Relaxed structures from a DFT study of a Si dangling bond (backed by two Ge and one O) near the interface of HfO2/SiO2 on Si0.75Ge0.25(001) strained to Si

They can include metastable forms and reference structures, such as a clean host or a free molecule. Learned potentials proposed many of the starting structures, and made any amorphous part.

A reaction's end (Ge22H5Hf33O130Si100, charge +1), relaxed in r2SCAN:
290
Lattice="10.8885 0 0 0 10.8885 0 1.0626 -0.3853 38.1647" pbc="T T T"
O 2.848 2.785 0.1
Si 4.048 3.888 0.203
O 8.153 8.254 0.212
Si 9.434 9.272 0.203
Si 3.917 9.386 0.17
Si 1.597 1.768 0.321
Si 1.903 7.056 0.26
Si 7.212 6.943 0.366
Si 7.507 1.857 0.462
Si 9.157 3.618 0.462
Ge 5.344 7.948 1.419
Ge 2.823 0.072 1.544
Si 0.183 8.128 1.505
Si 8.602 0.155 1.605
Si 5.677 2.806 1.598
Si 3.06 5.55 1.609
Ge 0.081 2.808 1.747
Ge 8.311 5.407 1.746
H 6.259 9.219 1.947
Si 4.297 1.401 2.922
Ge 1.563 4.248 2.998
Si 9.796 6.796 2.985
Si 1.492 9.533 2.951
Si 6.907 4.113 3.133
Ge 7.226 9.852 3.149
Si 9.803 1.371 3.199
Si 4.283 6.804 3.171
Si 5.584 0.114 4.424
Ge 2.93 2.756 4.352
Si 8.341 2.755 4.441
Ge 8.409 8.141 4.392
Si 2.876 8.241 4.385
Si 0.26 -0.022 4.47
Si 0.202 5.527 4.452
Si 5.647 5.48 4.529
Si 1.587 1.39 5.808
Si 6.98 1.421 5.791
Si 4.246 4.121 5.798
Si 9.732 4.124 5.799
Si 1.554 6.88 5.777
Si 4.273 9.568 5.786
Si 9.741 9.555 5.793
Si 7.011 6.847 5.855
Ge 8.349 0.03 7.157
Si 2.96 0.072 7.18
Si 0.204 2.751 7.169
Ge 5.602 2.755 7.176
Ge 2.897 5.503 7.174
Si 8.404 5.499 7.189
Si 5.639 8.22 7.19
Ge 11.061 8.175 7.192
Si 9.733 1.394 8.543
Si 4.286 1.394 8.606
Si 1.534 4.125 8.561
Ge 6.995 4.151 8.566
Si 4.302 6.838 8.565
Si 9.714 6.825 8.618
Ge 1.565 9.595 8.56
Si 7 9.559 8.578
Si 11.029 0.025 9.929
Si 2.939 2.816 9.916
Si 5.682 0.05 9.95
Ge 8.352 2.721 9.966
Si 5.623 5.495 9.966
Si 11.086 5.467 9.962
Ge 2.951 8.196 9.973
Si 8.35 8.206 9.961
Si 1.546 1.419 11.149
Si 9.694 4.134 11.302
Si 1.55 6.824 11.341
Si 6.977 6.852 11.309
Si 4.366 9.58 11.304
Si 6.993 1.362 11.412
Si 4.3 4.133 11.374
Si 9.687 9.564 11.369
Ge 2.95 0.125 12.522
Ge 11.047 2.678 12.563
Ge 8.324 5.492 12.711
Si 2.966 5.551 12.719
Si 11.085 8.196 12.696
Si 8.326 -0.006 12.815
Si 5.652 2.748 12.778
Ge 5.673 8.21 12.768
Ge 1.555 4.088 13.903
Si 1.638 9.61 13.885
Si 4.279 1.344 14.091
Si 9.761 1.333 14.08
Si 9.735 6.863 14.094
Si 6.976 4.116 14.177
Si 4.226 6.925 14.2
Ge 7.025 9.541 14.371
Si 2.632 2.514 15.248
Si 0.535 0.184 15.314
Si 8.702 2.978 15.339
Si 10.91 5.227 15.254
Si 3.247 8.78 15.367
Si 5.042 10.432 15.42
Si 5.826 5.767 15.465
Si 8.244 7.845 15.643
O 1.559 1.385 15.748
O 9.807 4.113 15.807
O 7.05 6.765 15.888
H 0.792 5.841 16.354
O 3.063 3.314 16.588
O 8.164 2.194 16.665
O 11.175 10.246 16.711
H 5.281 -0.02 16.825
O 2.456 8.647 16.826
O 5.103 5.415 16.88
O 8.891 8.078 17.133
Si 1.26 9.362 17.69
O 6.462 3.548 18.041
Si 2.585 3.383 18.135
Si 7.846 2.714 18.17
O 1.058 3.974 18.23
O 10.021 5.904 18.161
Si 5.305 4.652 18.285
Si 9.776 7.492 18.375
O 11.208 8.246 18.386
O 2.678 1.9 18.745
O 9.217 3.463 18.653
O 3.818 4.223 18.803
Si 10.493 4.484 18.814
O 1.955 10.266 18.834
O 7.437 1.495 19.121
O 5.948 5.575 19.449
Si 2.06 0.755 19.686
O 8.991 7.73 19.798
O 0.558 1.273 20.046
O 6.66 10.061 20.135
Si 7.524 0.537 20.409
O 10.723 4.728 20.382
O 9.121 0.249 20.588
O 2.924 0.559 21.031
Si 6.385 5.179 20.963
Si 10.382 1.022 21.211
O 7.828 4.518 21.228
Si 9.188 7.981 21.393
Hf 5.994 8.789 21.468
O 5.281 4.143 21.585
O 6.382 6.649 21.669
O 10.362 8.942 21.741
O 7.069 1.201 21.801
O 3.247 5.741 21.815
Hf 9.71 4.45 21.989
O 4.145 8.214 22.043
O 10.023 2.405 22.056
O 9.316 6.568 22.241
O 7.849 8.563 22.218
O 2.849 3.123 22.318
Si 3.885 4.348 22.342
O 1.545 7.681 22.303
O 11.037 0.266 22.489
Si 3.008 7.167 22.524
O 5.383 10.265 22.73
Hf 3.146 1.015 22.943
O 11.288 4.799 23.3
Hf 0.689 9.218 23.278
O 2.58 9.939 23.444
Hf 7.574 6.621 23.493
Hf 6.574 0.832 23.689
O 4.899 1.941 23.741
O 1.586 1.795 23.887
O 3.836 4.582 24.001
O 6.465 4.989 23.973
Hf 10.43 1.521 24.11
O 8.855 4.845 24.105
O 8.403 1.963 24.161
O 3.339 7.187 24.2
O 5.873 7.596 24.201
Hf 1.843 3.81 24.323
Hf 4.433 9.174 24.279
O 11.458 7.809 24.814
Hf 10.426 6.013 24.885
O 8.727 7.434 24.944
O 10.632 10.583 24.886
O 6.217 10.125 25.043
Hf 5.033 5.902 25.136
O 3.712 0.316 25.214
Hf 7.499 3.587 25.165
O 10.994 3.055 25.409
O 1.374 5.459 25.621
O 6.576 1.649 25.702
Hf 4.537 2.178 25.874
O 2.712 2.991 26.05
O 5.583 3.99 26.086
Hf 2.15 7.296 26.16
O 3.71 8.75 26.183
O 6.697 6.247 26.477
O 3.754 6.002 26.662
O 8.6 9.745 26.675
O 9.783 5.969 26.761
Hf 6.816 -0.271 26.905
Hf 8.293 7.562 26.935
Hf 10.519 10.398 26.937
O 1.452 0.754 27.005
O 1.275 9.097 27.022
O 7.991 3.73 27.06
Hf 3.017 10.451 27.055
O 9.921 1.43 27.182
Hf 0.933 2.693 27.299
O 4.687 0.867 27.509
O 6.494 8.788 27.709
Hf 6.503 4.889 28.041
O 1.932 6.875 28.224
O 9.968 7.917 28.175
O 7.263 1.103 28.343
O 10.386 3.885 28.354
Hf 8.872 2.469 28.523
O 2.235 3.764 28.47
O 4.897 3.638 28.607
Hf 3.371 5.448 28.638
O 8.017 6.143 28.703
Hf 9.95 5.828 28.895
O 5.217 6.36 29
O 2.764 9.689 29.019
O 10.614 10.309 29.027
Hf 0.827 8.486 29.125
Hf 5.593 1.851 29.346
O 0.921 1.837 29.508
Hf 5.768 8.297 29.537
O 7.29 3.436 29.554
O 5.404 10.444 29.81
O 3.728 1.471 30.056
Hf 2.359 2.937 30.341
O 11.057 6.913 30.273
O 9.267 1.848 30.426
O 2.904 5.087 30.531
O 7.384 8.18 30.524
Hf 10.893 0.462 30.734
Hf 3.602 10.325 30.667
O 9.529 4.633 30.883
O 4.401 8.431 31.044
O 0.914 9.332 31.04
O 5.85 2.466 31.39
Hf 7.924 3.203 31.535
O 1.945 0.821 31.763
O 1.056 3.66 31.793
Si 10.573 4.47 32.091
Si 7.705 8.377 32.093
O 3.499 3.348 32.221
O 7.075 4.894 32.22
Hf 11.155 7.835 32.278
O 9.876 0.064 32.434
O 2.382 7.181 32.416
O 9.163 7.815 32.375
O 7.452 9.922 32.479
Hf 2.505 5.151 32.591
Si 4.829 2.568 32.658
O 7.799 1.679 32.797
O 11.223 5.778 32.769
O 6.492 7.558 32.905
O 3.219 9.804 32.861
Si 8.403 0.218 33.074
Si 2.751 0.441 33.143
O 4.26 1.092 33.057
O 4.718 5.905 33.086
Hf 4.05 7.916 33.098
O 9.763 3.534 33.189
Si 6.367 5.904 33.224
O 5.438 3.295 33.993
O 11.203 8.691 34.086
O 1.933 0.742 34.472
O 2.416 5.141 34.566
O 7.183 5.805 34.645
O 8.263 0.039 34.707
Si 9.985 3.396 34.841
O 3.419 7.549 34.972
O 11.504 2.848 35.211
O 8.79 2.491 35.42
O 9.663 4.886 35.369
O 9.258 7.439 35.402
O 3.487 2.518 35.496
Si 5.111 2.781 35.514
Si 10.76 8.104 35.505
Si 1.956 1.935 35.572
Si 8.506 6.017 35.565
Si 2.429 6.394 35.576
Si 7.805 1.223 35.699
O 6.193 1.554 35.679
O 11.821 6.949 35.898
O 5.44 3.789 36.768
O 10.781 9.164 36.78
O 1.855 1.26 37.051
O 2.818 5.801 37.06
O 7.931 5.911 37.089
H 5.677 9.539 37.139
O 8.127 0.765 37.216
H 10.726 3.705 37.325
O 3.775 7.997 37.897

A reaction's end (Ge22H5Hf33O130Si100, charge +1), relaxed in HSE06:
290
Lattice="10.8885 0 0 0 10.8885 0 1.0626 -0.3853 38.1647" pbc="T T T"
O 2.855 2.754 0.109
Si 4.276 9.135 0.073
Si 4.049 3.87 0.222
O 8.298 8.14 0.161
Si 9.463 9.271 0.201
Si 1.558 1.814 0.315
Si 1.962 7.073 0.32
Si 7.241 6.942 0.411
Si 7.49 1.793 0.486
Si 9.137 3.546 0.488
H 3.92 10.587 0.564
Si 0.197 8.112 1.507
Si 8.51 0.05 1.633
Si 5.677 2.788 1.61
Si 3.057 5.508 1.633
Ge 2.679 0.2 1.727
Ge 8.324 5.358 1.747
Ge 5.631 8.101 1.683
Ge 10.935 2.765 1.804
Si 4.324 1.425 3
Ge 1.551 4.227 3.011
Si 9.793 6.776 2.989
Si 1.497 9.43 2.998
Ge 7.017 9.627 2.976
Si 6.919 4.08 3.149
Si 4.315 6.768 3.136
Si 9.758 1.27 3.187
Si 5.613 0.034 4.399
Si 8.347 2.701 4.438
Ge 2.91 2.759 4.393
Si 2.922 8.173 4.405
Ge 8.386 8.155 4.358
Si 0.192 5.505 4.458
Si 5.655 5.457 4.53
Si 0.264 10.834 4.479
Si 1.585 1.358 5.82
Si 6.981 1.36 5.769
Si 4.265 4.105 5.811
Si 9.73 4.084 5.792
Si 1.562 6.838 5.779
Si 7.035 6.824 5.839
Si 4.283 9.543 5.788
Si 9.742 9.502 5.78
Ge 8.363 -0.006 7.144
Si 2.963 0.036 7.179
Si 0.203 2.723 7.17
Ge 5.613 2.706 7.159
Ge 2.906 5.475 7.183
Si 8.407 5.464 7.178
Ge 11.066 8.138 7.186
Si 5.655 8.187 7.178
Si 9.735 1.363 8.537
Si 4.29 1.362 8.598
Si 1.54 4.093 8.558
Ge 6.997 4.115 8.55
Si 4.316 6.817 8.56
Si 9.719 6.787 8.609
Si 7.01 9.527 8.568
Ge 1.565 9.562 8.553
Si 5.691 0.019 9.936
Si 11.032 -0.004 9.918
Si 2.946 2.786 9.907
Si 8.358 8.174 9.947
Ge 8.355 2.692 9.957
Si 11.093 5.437 9.954
Si 5.629 5.463 9.951
Ge 2.96 8.172 9.966
Si 1.55 1.389 11.133
Si 9.7 4.107 11.289
Si 1.557 6.797 11.329
Si 6.981 6.823 11.289
Si 4.376 9.556 11.293
Si 6.996 1.333 11.402
Si 4.306 4.107 11.36
Si 9.692 9.535 11.354
Ge 2.959 0.102 12.507
Ge 11.052 2.648 12.546
Si 2.977 5.531 12.702
Ge 8.329 5.469 12.693
Si 11.091 8.171 12.678
Si 8.332 -0.035 12.797
Si 5.655 2.724 12.762
Ge 5.682 8.183 12.751
Ge 1.561 4.068 13.876
Si 1.644 9.585 13.866
Si 4.284 1.324 14.077
Si 9.761 1.306 14.063
Si 9.738 6.844 14.075
Si 6.978 4.096 14.154
Si 4.235 6.904 14.186
Ge 7.032 9.513 14.35
Si 2.634 2.496 15.227
Si 10.909 5.202 15.222
Si 0.542 0.165 15.288
Si 8.7 2.957 15.312
Si 3.255 8.763 15.345
Si 5.838 5.749 15.448
Si 5.05 10.407 15.392
Si 8.251 7.824 15.629
O 1.561 1.367 15.71
O 9.804 4.092 15.765
O 7.063 6.741 15.867
H 0.783 5.805 16.332
O 8.163 2.189 16.646
O 3.047 3.296 16.57
O 11.192 10.235 16.689
H 5.292 -0.053 16.799
O 2.474 8.646 16.81
O 5.121 5.396 16.863
O 8.898 8.063 17.118
Si 1.277 9.358 17.669
O 6.466 3.533 18.037
Si 7.854 2.709 18.149
Si 2.581 3.377 18.117
O 1.063 3.978 18.227
O 10.04 5.908 18.154
Si 5.311 4.637 18.27
Si 9.791 7.494 18.359
O 11.221 8.246 18.361
O 9.218 3.472 18.622
O 2.662 1.9 18.733
O 3.821 4.21 18.775
Si 10.496 4.485 18.802
O 1.962 10.263 18.818
O 7.461 1.492 19.108
O 5.944 5.557 19.441
Si 2.053 0.751 19.672
O 9.018 7.74 19.787
O 11.437 1.252 20.037
O 6.656 10.071 20.123
Si 7.522 0.541 20.4
O 10.705 4.714 20.372
O 9.114 0.249 20.6
O 2.916 0.574 21.017
Si 6.371 5.181 20.96
Si 10.378 1.021 21.208
O 7.81 4.528 21.244
Si 9.189 7.981 21.384
Hf 5.987 8.793 21.448
O 5.264 4.159 21.59
O 6.362 6.654 21.657
O 7.057 1.207 21.785
O 3.237 5.76 21.829
O 10.348 8.941 21.773
O 10.022 2.405 22.05
Hf 9.699 4.456 21.985
O 4.146 8.227 22.047
O 9.307 6.568 22.228
O 7.84 8.551 22.193
O 2.839 3.148 22.326
O 1.549 7.707 22.308
Si 3.874 4.369 22.351
O 11.036 0.275 22.489
Si 3.007 7.188 22.531
O 5.408 10.254 22.729
Hf 3.123 1.036 22.927
O 11.265 4.803 23.305
Hf 0.692 9.235 23.286
O 2.587 9.96 23.44
Hf 7.563 6.629 23.48
Hf 6.568 0.846 23.675
O 4.879 1.933 23.726
O 1.574 1.82 23.877
O 3.83 4.596 24.007
O 6.457 5.005 23.986
Hf 10.426 1.543 24.101
O 8.842 4.861 24.102
O 8.395 1.982 24.157
O 3.337 7.207 24.204
O 5.869 7.602 24.206
Hf 1.832 3.83 24.33
Hf 4.436 9.189 24.278
O 11.451 7.828 24.817
Hf 10.414 6.032 24.881
O 8.715 7.436 24.936
O 10.632 10.614 24.89
O 6.209 10.153 25.047
Hf 5.028 5.915 25.148
O 3.7 0.332 25.226
Hf 7.489 3.605 25.171
O 10.992 3.063 25.414
O 1.363 5.483 25.611
O 6.562 1.675 25.68
Hf 4.524 2.189 25.857
O 2.7 3.008 26.05
O 5.574 4.006 26.095
Hf 2.144 7.315 26.165
O 3.697 8.772 26.179
O 6.686 6.268 26.488
O 3.742 6.024 26.67
O 8.603 9.763 26.674
O 9.776 5.994 26.76
Hf 6.822 -0.246 26.902
Hf 8.292 7.576 26.932
Hf 10.521 10.427 26.94
O 1.448 0.773 27.02
O 1.27 9.119 27.029
O 7.974 3.749 27.069
Hf 3.012 10.471 27.06
O 9.922 1.454 27.201
Hf 0.927 2.711 27.308
O 4.678 0.905 27.506
O 6.5 8.821 27.715
Hf 6.499 4.916 28.051
O 1.923 6.893 28.225
O 9.967 7.928 28.177
O 7.249 1.136 28.336
O 10.376 3.909 28.36
Hf 8.862 2.495 28.531
O 2.23 3.781 28.482
O 4.895 3.682 28.634
Hf 3.366 5.466 28.648
O 8.017 6.166 28.703
Hf 9.949 5.856 28.893
O 5.206 6.396 29.005
O 2.762 9.707 29.026
O 10.612 10.324 29.027
Hf 0.822 8.507 29.127
Hf 5.583 1.879 29.347
O 0.911 1.864 29.528
Hf 5.767 8.33 29.538
O 7.285 3.457 29.566
O 5.392 10.474 29.799
O 3.724 1.503 30.065
O 11.051 6.936 30.276
O 9.251 1.861 30.427
Hf 2.348 2.965 30.358
O 2.882 5.105 30.54
O 7.377 8.212 30.53
Hf 10.881 0.48 30.734
Hf 3.598 10.359 30.667
O 9.535 4.635 30.92
O 0.901 9.353 31.041
O 4.41 8.474 31.051
O 5.851 2.483 31.404
Hf 7.92 3.228 31.546
O 1.942 0.839 31.764
O 1.061 3.678 31.831
Si 10.579 4.485 32.127
Si 7.711 8.409 32.092
O 3.506 3.384 32.225
O 7.078 4.913 32.251
Hf 11.155 7.855 32.283
O 9.877 0.091 32.441
O 2.396 7.208 32.425
O 9.168 7.851 32.369
O 7.457 9.952 32.476
Hf 2.51 5.181 32.608
Si 4.826 2.593 32.666
O 7.814 1.708 32.81
O 11.237 5.802 32.779
O 6.508 7.588 32.912
O 3.222 9.836 32.857
Si 8.407 0.243 33.079
Si 2.745 0.466 33.143
O 4.247 1.124 33.064
O 4.736 5.948 33.105
Hf 4.066 7.949 33.092
O 9.774 3.576 33.244
Si 6.382 5.938 33.245
O 5.426 3.308 34.01
O 11.2 8.69 34.098
O 1.923 0.77 34.467
O 2.455 5.214 34.585
O 8.255 0.049 34.707
O 7.189 5.847 34.667
Si 9.98 3.417 34.889
O 3.451 7.634 34.983
O 11.51 2.88 35.239
O 8.808 2.476 35.449
O 9.282 7.438 35.431
O 3.483 2.526 35.513
Si 5.108 2.782 35.525
O 9.626 4.883 35.456
Si 10.776 8.117 35.526
Si 1.952 1.951 35.574
Si 8.49 6.043 35.62
Si 2.476 6.471 35.586
Si 7.803 1.223 35.708
O 6.192 1.559 35.675
O 11.861 6.988 35.923
O 5.438 3.77 36.79
O 10.809 9.194 36.783
H 5.915 9.111 36.921
O 1.849 1.262 37.048
O 2.925 5.92 37.064
O 7.863 5.976 37.125
O 8.092 0.749 37.224
H 10.728 3.604 37.353
O 3.899 8.043 38.13
